Relaxed structures from a DFT study of F on O's site in a stack of amorphous SiO2 between TiN(001) electrodes with 1.7 more O per nm²

They can include metastable forms and reference structures, such as a clean host or a free molecule. Learned potentials proposed many of the starting structures, and made any amorphous part.

A periodic cell (FN65O91Si44Ti65), relaxed in r2SCAN:
266
Lattice="10.79 0 0 0 10.79 0 -0.142 -1.2255 29.3194" pbc="T T T"
N 3.212 2.688 0.038
N 4.881 5.162 0.031
N 2.373 6.884 0.026
Ti 4.406 7.316 0.032
N 3.982 9.325 0.033
N 1.525 0.211 0.105
Ti 3.603 0.569 0.085
N 5.721 1.031 0.11
Ti 7.803 1.384 0.121
N 9.904 1.858 0.098
Ti 9.558 3.953 0.087
N 0.753 4.343 0.056
N 9.012 6.032 0.141
N 6.557 7.699 0.103
N 10.661 8.515 0.124
N 8.224 10.175 0.05
Ti 1.172 2.274 0.189
Ti 2.797 4.755 0.154
Ti 8.621 8.118 0.204
Ti 10.264 10.602 0.215
N 3.639 0.616 2.138
N 7.78 1.465 2.15
Ti 3.286 2.687 2.147
N 5.312 3.115 2.117
N 9.431 3.94 2.143
N 2.807 4.775 2.124
Ti 4.913 5.178 2.126
N 6.955 5.593 2.112
N 0.311 6.432 2.145
N 4.45 7.252 2.124
N 1.968 8.921 2.145
Ti 4.018 9.332 2.146
N 6.111 9.751 2.138
Ti 1.575 0.151 2.199
Ti 5.705 1.04 2.156
Ti 9.85 1.893 2.204
N 1.158 2.28 2.159
Ti 0.695 4.392 2.186
Ti 9.017 5.984 2.187
Ti 2.386 6.897 2.162
Ti 6.499 7.65 2.176
N 8.609 8.091 2.183
Ti 10.735 8.481 2.211
Ti 8.17 10.186 2.193
N 10.267 10.581 2.192
Ti 7.353 3.531 2.267
Ti 3.644 0.624 4.222
Ti 2.797 4.769 4.211
Ti 6.932 5.612 4.242
N 1.562 0.198 4.287
N 5.697 1.03 4.27
Ti 7.768 1.43 4.299
N 9.859 1.868 4.314
Ti 1.164 2.282 4.328
N 3.218 2.694 4.268
Ti 5.261 3.117 4.325
N 7.367 3.535 4.283
Ti 9.459 3.953 4.252
N 0.73 4.363 4.294
N 4.867 5.186 4.261
N 9.02 6.013 4.294
Ti 0.314 6.431 4.297
N 2.375 6.85 4.278
Ti 4.446 7.252 4.29
N 6.522 7.679 4.283
Ti 8.605 8.09 4.309
N 10.691 8.49 4.29
N 4.039 9.336 4.273
Ti 6.122 9.739 4.285
N 8.187 10.156 4.293
Ti 10.259 10.562 4.293
Ti 1.964 8.923 4.352
Ti 9.845 1.884 6.346
N 10.266 -0.214 6.414
Ti 1.597 0.207 6.395
N 3.634 0.629 6.406
Ti 5.679 1.029 6.383
N 7.771 1.46 6.43
N 1.134 2.283 6.394
Ti 3.2 2.703 6.378
N 5.292 3.118 6.413
Ti 7.394 3.564 6.399
Ti 0.686 4.362 6.425
N 2.792 4.771 6.406
Ti 4.883 5.197 6.39
N 6.936 5.596 6.434
Ti 8.998 5.962 6.397
N 0.296 6.422 6.44
Ti 2.388 6.822 6.39
N 4.443 7.265 6.418
Ti 6.508 7.642 6.385
N 8.6 8.073 6.401
Ti 10.687 8.485 6.386
N 1.972 8.91 6.434
Ti 4.053 9.361 6.389
N 6.116 9.744 6.411
Ti 8.166 10.164 6.387
N 9.434 3.922 6.458
Ti 7.708 1.429 8.417
Ti 1.279 2.283 8.393
N 3.223 2.699 8.448
Ti 5.253 3.123 8.405
N 0.675 4.315 8.443
Ti 4.439 7.276 8.447
N 6.515 7.666 8.447
Ti 8.582 8.062 8.392
Ti 1.97 8.943 8.449
Ti 10.241 10.435 8.425
N 1.562 0.196 8.476
N 5.717 1.049 8.515
N 7.352 3.542 8.515
N 4.853 5.202 8.512
N 8.981 6.023 8.521
N 2.395 6.845 8.491
N 10.666 8.488 8.525
N 4.035 9.371 8.475
N 8.204 10.16 8.48
Ti 0.306 6.458 8.646
Ti 6.142 9.762 8.571
Ti 2.813 4.787 8.66
Ti 3.664 0.608 8.751
Ti 9.355 4.086 8.83
Ti 6.883 5.634 8.782
N 9.794 1.782 9.018
O 6.302 9.62 10.439
F 1.108 2.068 10.52
O 2.577 4.608 10.478
O 0.403 6.251 10.482
O 3.578 0.869 10.598
Si 10.378 1.459 10.58
O 6.836 5.854 10.626
O 10.508 -0.189 10.686
O 9.303 4.149 10.718
O 4.148 8.032 10.925
O 1.784 8.861 10.939
Si 1.437 5.361 11.344
Si 5.429 8.927 11.542
Si 3.995 2.119 11.586
Si 0.693 9.779 11.734
O 8.539 7.576 11.79
Si 2.809 7.902 11.855
O 9.879 2.04 11.987
Si 7.178 6.66 11.961
Si 9.927 3.687 12.135
O 2.269 6.451 12.215
O 0.639 4.29 12.266
O 6.097 7.756 12.418
O 1.403 0.096 12.607
O 4.955 10.07 12.597
O 10.698 8.77 12.671
O 2.966 2.099 12.917
Si 9.385 7.982 13.116
O 7.339 5.723 13.273
O 3.058 8.528 13.325
O 9.199 3.995 13.548
Si 2.166 0.952 13.741
O 9.774 6.578 13.833
Si 4.126 9.604 13.906
Si 8.669 5.405 14.129
O 8.591 8.944 14.161
O 3.292 0.053 14.498
O 1.032 1.309 14.847
O 5.132 8.969 14.975
O 8.376 5.467 15.719
Si 8.802 9.272 15.746
O 10.069 -0.486 15.925
Si 0.498 0.59 16.22
O 7.309 9.71 16.33
O 9.298 7.896 16.439
Si 5.742 9.175 16.452
Si 9.169 6.339 16.842
O 1.879 0.085 16.941
O 10.581 5.588 17.08
O 4.606 -0.684 17.202
O 10.585 1.679 17.171
O 5.78 7.723 17.189
Si 3.084 -0.55 17.832
O 2.459 8.757 18.094
O 8.45 6.357 18.286
O 1.929 6.082 18.35
Si 0.561 5.214 18.464
Si 10.579 2.197 18.695
O 0.606 3.607 18.662
Si 5.648 7.313 18.752
O 6.113 5.763 18.961
Si 2.575 7.427 18.992
O 3.346 0.342 19.177
O 9.025 2.262 19.205
O 4.135 7.225 19.273
O 6.34 8.575 19.545
O 0.576 1.139 19.636
O 6.934 0.514 19.732
O 10.496 5.724 19.756
Si 8.977 6.261 19.816
O 6.678 3.164 19.945
Si 7.719 1.907 20.122
Si 6.508 4.771 20.188
O 1.879 7.72 20.432
O 8.986 7.712 20.467
Si 6.403 9.923 20.474
O 7.985 5.281 20.646
Si 3.515 0.268 20.798
O 10.181 -0.844 20.916
O 2.5 5.183 20.936
Si 0.542 0.293 21.018
O 4.889 -0.602 21.058
O 2.045 -0.278 21.306
O 5.336 5.017 21.273
Si 9.051 8.937 21.494
O 3.705 1.653 21.648
Si 2.047 6.636 21.615
O 7.562 9.591 21.581
O 8.223 1.698 21.661
Si 3.862 5.177 21.886
O 0.047 1.288 22.195
O 0.744 6.672 22.518
O 3.469 6.673 22.478
Si 9.38 1.652 22.801
O 3.661 4.004 22.944
O 9.536 8.395 22.942
Si 3.699 2.405 23.093
O 9.176 5.815 23.159
O 9.528 3.153 23.375
Si 10.24 7.01 23.414
O 7.114 4.083 23.691
O 5.155 2.155 23.82
O 2.337 2.08 23.932
Si 8.694 4.448 23.871
O 9.052 0.555 23.979
Si 6.135 3.158 24.629
O -0.015 7.184 24.932
O 1.781 9.203 25.044
O 3.878 0.129 25.099
Si 1.444 2.177 25.281
Si 9.706 0.209 25.449
O 0.321 1.026 25.442
O 5.152 4.16 25.448
O 9.066 4.712 25.415
O 0.674 3.57 25.519
O 4.144 8.237 25.511
O 6.297 6.598 25.578
O 7.138 2.413 25.657
Si 3.222 9.53 25.669
Si 0.562 8.416 25.82
O 10.107 9.482 25.871
Si 10.213 4.15 26.389
Si 5.799 5.264 26.417
Si 5.29 7.576 26.418
O 2.496 1.966 26.512
O 8.625 0.615 26.607
Si 3.739 0.921 26.557
Si 7.963 2.078 27.008
O 3.234 -0.563 27.226
O 4.989 1.582 27.247
O 9.392 2.949 27.207
O 4.636 6.195 27.217
O 1.222 7.966 27.221
O 6.876 4.619 27.375
O -0.016 5.218 27.411
O 5.976 8.607 27.387
N 7.369 2.114 28.644
Ti 1.705 7.72 29.052
Ti 5.096 1.839 29.158
Ti 6.813 4.49 29.275
Ti 0.166 5.244 29.267
Ti 6.036 8.53 29.29
